Relaxed surfaces of Pd4InGa3 (R3)

Miller indices refer to the conventional cell with roughly a = 7.0 Å, c = 8.8 Å. A slab's termination, or an adsorbate's site, needn't be the most stable one. Unless it was free, the lattice is the bulk crystal's, which may come from another functional.

A (10-11) slab (6 Ga, 2 In and 8 Pd atoms), relaxed in r2SCAN with the first 8 atoms held:
16
Lattice="4.998 0 0 -0.1072 4.9968 0 0 0 22.8766" pbc="T T F"
Pd 4.281 0.836 6.107
Ga 1.867 1.725 6.089
Ga 4.158 3.384 6.721
Pd 1.713 4.261 6.873
Pd 0.648 1.81 8.306
Ga 3.247 0.833 8.46
In 0.632 4.273 9.401
Pd 3.095 3.18 9.461
Pd 4.118 0.809 10.935
Ga 1.58 1.787 10.985
Ga 4.045 3.359 11.83
Pd 1.592 4.388 11.927
Pd 0.55 1.882 13.322
Ga 3.112 0.941 13.516
Pd 3.016 3.366 14.146
In 0.477 4.373 14.528

A (10-11) slab (6 Ga, 2 In and 8 Pd atoms), relaxed in r2SCAN with the first 8 atoms held:
16
Lattice="4.998 0 0 -0.1072 4.9968 0 0 0 22.8766" pbc="T T F"
In 0.512 4.394 5.844
Pd 3.046 3.37 6.171
Ga 3.147 0.956 6.844
Pd 0.577 1.902 7.059
Pd 1.671 4.387 8.42
Ga 4.021 3.384 8.5
Ga 1.594 1.786 9.4
Pd 4.157 0.823 9.461
Pd 3.138 3.17 10.934
In 0.663 4.278 10.977
Ga 3.246 0.761 11.856
Pd 0.691 1.821 11.965
Pd 1.738 4.229 13.491
Ga 4.189 3.352 13.626
Pd 4.327 0.816 14.185
Ga 1.899 1.698 14.219

A (10-11) slab with C added as an adsorbate (1 C, 12 Ga, 4 In and 16 Pd atoms), relaxed in r2SCAN with the first 16 atoms held:
33
Lattice="4.8908 4.9968 0 -5.1052 4.9968 0 0 0 22.8766" pbc="T T F"
In -4.486 4.394 5.844
In 0.512 4.394 5.844
Pd -1.951 3.37 6.171
Pd 3.046 3.37 6.171
Ga -1.958 5.953 6.844
Ga 3.04 5.953 6.844
Pd 0.577 1.902 7.059
Pd 0.47 6.899 7.059
Pd -3.327 4.387 8.42
Pd 1.671 4.387 8.42
Ga -0.977 3.384 8.5
Ga -1.085 8.381 8.5
Ga 1.594 1.786 9.4
Ga 1.487 6.783 9.4
Pd -0.841 0.823 9.461
Pd -0.948 5.82 9.461
Pd -1.863 3.182 10.933
In 0.658 4.264 10.94
Pd -1.974 8.154 10.981
In 0.518 9.219 10.98
Ga -1.903 5.741 11.827
Pd 0.657 1.793 11.922
Ga 3.121 5.778 11.879
Pd 0.665 6.747 12.035
Pd -3.248 4.22 13.495
Pd 1.649 4.2 13.48
Ga -1.146 8.384 13.619
Ga -0.839 3.292 13.674
C 0.475 7.457 14.107
Pd -0.6 0.819 14.22
Pd -0.851 5.737 14.153
Ga -3.258 6.661 14.237
Ga 1.984 6.437 14.71

A (10-11) slab with C added as an adsorbate (1 C, 12 Ga, 4 In and 16 Pd atoms), relaxed in r2SCAN with the first 16 atoms held:
33
Lattice="4.8908 4.9968 0 -5.1052 4.9968 0 0 0 22.8766" pbc="T T F"
In -4.486 4.394 5.844
In 0.512 4.394 5.844
Pd -1.951 3.37 6.171
Pd 3.046 3.37 6.171
Ga -1.958 5.953 6.844
Ga 3.04 5.953 6.844
Pd 0.577 1.902 7.059
Pd 0.47 6.899 7.059
Pd -3.327 4.387 8.42
Pd 1.671 4.387 8.42
Ga -0.977 3.384 8.5
Ga -1.085 8.381 8.5
Ga 1.594 1.786 9.4
Ga 1.487 6.783 9.4
Pd -0.841 0.823 9.461
Pd -0.948 5.82 9.461
Pd -1.851 3.185 10.928
Pd -1.969 8.147 10.914
In 0.668 4.262 10.966
In 0.532 9.238 10.971
Ga -1.893 5.769 11.844
Ga 3.071 5.785 11.846
Pd 0.667 1.778 11.927
Pd 0.557 6.788 11.995
Pd 1.861 4.079 13.444
Pd -3.172 4.106 13.475
Ga -0.821 8.255 13.702
Ga -0.451 3.347 13.797
Pd 4.129 5.708 14.153
Pd -0.993 5.774 14.252
Ga -3.372 6.561 14.27
C -2.076 2.539 14.394
Ga 1.387 6.277 14.535

A (10-11) slab (12 Ga, 4 In and 16 Pd atoms), relaxed in r2SCAN with the first 16 atoms held:
32
Lattice="4.8908 4.9968 0 -5.1052 4.9968 0 0 0 22.8766" pbc="T T F"
In -4.486 4.394 5.844
In 0.512 4.394 5.844
Pd -1.951 3.37 6.171
Pd 3.046 3.37 6.171
Ga -1.958 5.953 6.844
Ga 3.04 5.953 6.844
Pd 0.577 1.902 7.059
Pd 0.47 6.899 7.059
Pd -3.327 4.387 8.42
Pd 1.671 4.387 8.42
Ga -0.977 3.384 8.5
Ga -1.085 8.381 8.5
Ga 1.594 1.786 9.4
Ga 1.487 6.783 9.4
Pd -0.841 0.823 9.461
Pd -0.948 5.82 9.461
Pd -1.857 3.176 10.933
Pd -1.964 8.173 10.933
In -4.332 4.283 10.97
In 0.666 4.283 10.97
Ga -1.861 5.766 11.854
Ga 3.136 5.766 11.853
Pd 0.69 1.827 11.963
Pd 0.584 6.823 11.963
Pd -3.262 4.223 13.486
Pd 1.736 4.221 13.487
Ga -0.813 3.35 13.604
Ga -0.92 8.348 13.604
Pd -0.672 0.814 14.179
Pd -0.777 5.81 14.178
Ga -3.212 6.682 14.221
Ga 1.785 6.682 14.221

A (10-11) slab with CH3 added as an adsorbate (1 C, 12 Ga, 3 H, 4 In and 16 Pd atoms), relaxed in r2SCAN with the first 16 atoms held:
36
Lattice="4.8908 4.9968 0 -5.1052 4.9968 0 0 0 22.8766" pbc="T T F"
In -4.486 4.394 5.844
In 0.512 4.394 5.844
Pd -1.951 3.37 6.171
Pd 3.046 3.37 6.171
Ga -1.958 5.953 6.844
Ga 3.04 5.953 6.844
Pd 0.577 1.902 7.059
Pd 0.47 6.899 7.059
Pd -3.327 4.387 8.42
Pd 1.671 4.387 8.42
Ga -0.977 3.384 8.5
Ga -1.085 8.381 8.5
Ga 1.594 1.786 9.4
Ga 1.487 6.783 9.4
Pd -0.841 0.823 9.461
Pd -0.948 5.82 9.461
Pd -1.868 3.159 10.923
Pd -1.97 8.172 10.922
In 0.638 4.227 10.963
In -4.336 4.304 10.976
Ga 3.142 5.773 11.836
Ga -1.868 5.782 11.885
Pd 0.578 6.812 11.915
Pd 0.762 1.809 12.135
Pd 1.754 4.239 13.415
Pd -3.234 4.196 13.453
Ga -0.803 3.298 13.618
Ga -0.948 8.279 13.568
Pd -0.748 5.756 14.148
Pd 4.14 5.72 14.165
Ga 1.761 6.677 14.203
Ga -3.274 6.525 14.514
C 1.684 2.054 16.424
H 1.606 3.138 16.497
H 0.793 1.596 16.86
H -2.54 6.709 16.967

A (10-11) slab with CH3 added as an adsorbate (1 C, 12 Ga, 3 H, 4 In and 16 Pd atoms), relaxed in r2SCAN with the first 16 atoms held:
36
Lattice="4.8908 4.9968 0 -5.1052 4.9968 0 0 0 22.8766" pbc="T T F"
Pd -0.717 0.836 6.107
Pd -0.825 5.833 6.107
Ga -3.238 6.722 6.089
Ga 1.76 6.722 6.089
Ga -0.84 3.384 6.721
Ga -0.947 8.381 6.721
Pd -3.284 4.261 6.873
Pd 1.713 4.261 6.873
Pd 0.648 1.81 8.306
Pd 0.541 6.807 8.306
Ga -1.858 5.83 8.46
Ga 3.14 5.83 8.46
In -4.366 4.273 9.401
In 0.632 4.273 9.401
Pd -1.903 3.18 9.461
Pd 3.095 3.18 9.461
Pd -0.999 5.785 10.927
Pd 3.999 5.791 10.919
Ga 1.589 1.753 10.956
Ga 1.47 6.778 10.983
Ga -0.955 3.348 11.806
Ga -1.06 8.351 11.833
Pd 1.591 4.377 11.907
Pd -3.442 4.37 12.002
Pd 0.544 1.836 13.263
Pd 0.418 6.859 13.31
Ga -1.985 5.876 13.507
Ga 3.043 5.852 13.496
Pd -1.948 3.262 14.112
Pd 3.002 3.299 14.116
In 0.473 4.334 14.475
In 0.412 9.28 14.676
C -4.359 4.754 16.808
H -3.529 5.439 16.967
H -0.188 0.23 17.107
H 0.686 8.834 17.375
